Relaxed structures: P42/nmc HfO2(001) on Fd-3m Ge(100)

5 cells of HfO2(001) on 4 of Ge(100), with [120] along [011]; the film is strained by +0.4% and +0.4% in the plane and +0.0% along its normal. The learned potential PET-MAD placed the film on the substrate, for up to three pairs of terminations. DFT then relaxed up to 6 Å on each side of the interface, with the rest of the substrate held and the rest of the film rigid, and the same atoms of each slab alone.

The strained slab of P42/nmc HfO2(001) alone (35 Hf and 70 O atoms), relaxed in r2SCAN+rVV10:
105
Lattice="8.0016 0 0 0 8.0016 0 0 0 30.72" pbc="T T F"
O 1.619 0.952 6.606
O 6.42 2.552 6.607
O 3.22 4.151 6.606
O 0.019 5.753 6.606
O 4.82 7.352 6.607
Hf 5.636 0.981 7.527
Hf 2.436 2.581 7.527
Hf 7.237 4.182 7.527
Hf 4.036 5.782 7.527
Hf 0.835 7.383 7.527
O 7.168 0.045 8.437
O 3.967 1.644 8.438
O 0.768 3.246 8.437
O 5.569 4.846 8.437
O 2.368 6.446 8.437
O 1.497 0.704 9.249
O 6.298 2.305 9.249
O 3.099 3.905 9.249
O 7.899 5.505 9.249
O 4.698 7.105 9.249
Hf 7.808 1.324 10.204
Hf 4.607 2.924 10.204
Hf 1.407 4.524 10.204
Hf 6.207 6.124 10.204
Hf 3.007 7.725 10.203
O 3.824 1.339 11.188
O 0.623 2.939 11.188
O 5.424 4.539 11.188
O 2.224 6.14 11.188
O 7.024 7.74 11.188
O 1.418 0.528 11.796
O 6.22 2.128 11.796
O 3.019 3.729 11.796
O 7.82 5.329 11.796
O 4.62 6.929 11.796
Hf 5.409 0.533 12.8
Hf 2.209 2.133 12.8
Hf 7.01 3.734 12.8
Hf 3.809 5.334 12.8
Hf 0.608 6.934 12.8
O 3.81 1.335 13.833
O 0.609 2.936 13.833
O 5.41 4.536 13.833
O 2.209 6.136 13.833
O 7.01 7.737 13.833
O 1.408 0.535 14.344
O 6.209 2.136 14.344
O 3.008 3.736 14.344
O 7.809 5.336 14.344
O 4.609 6.937 14.344
Hf 7.809 1.334 15.376
Hf 4.608 2.934 15.376
Hf 1.408 4.535 15.376
Hf 6.209 6.135 15.376
Hf 3.008 7.735 15.376
O 3.807 1.335 16.409
O 0.607 2.936 16.409
O 5.407 4.536 16.409
O 2.207 6.136 16.409
O 7.008 7.737 16.409
O 1.406 0.535 16.92
O 6.207 2.135 16.92
O 3.006 3.736 16.92
O 7.807 5.336 16.92
O 4.606 6.936 16.92
Hf 5.409 0.533 17.952
Hf 2.209 2.133 17.952
Hf 7.01 3.734 17.952
Hf 3.809 5.334 17.952
Hf 0.608 6.934 17.952
O 3.813 1.342 18.959
O 0.612 2.942 18.959
O 5.413 4.542 18.959
O 2.212 6.143 18.959
O 7.013 7.743 18.959
O 1.408 0.537 19.566
O 6.209 2.137 19.566
O 3.009 3.737 19.566
O 7.81 5.338 19.566
O 4.609 6.938 19.566
Hf 7.801 1.316 20.559
Hf 4.6 2.917 20.559
Hf 1.399 4.517 20.559
Hf 6.2 6.117 20.559
Hf 3 7.718 20.559
O 3.79 1.325 21.525
O 0.589 2.925 21.525
O 5.39 4.526 21.525
O 2.189 6.126 21.525
O 6.99 7.726 21.525
O 1.387 0.525 22.267
O 6.188 2.125 22.267
O 2.987 3.725 22.267
O 7.788 5.326 22.267
O 4.588 6.926 22.267
Hf 5.391 0.522 23.192
Hf 2.19 2.122 23.192
Hf 6.991 3.723 23.192
Hf 3.79 5.323 23.192
Hf 0.59 6.923 23.192
O 3.79 1.322 24.129
O 0.589 2.922 24.129
O 5.39 4.523 24.129
O 2.189 6.123 24.129
O 6.99 7.723 24.129
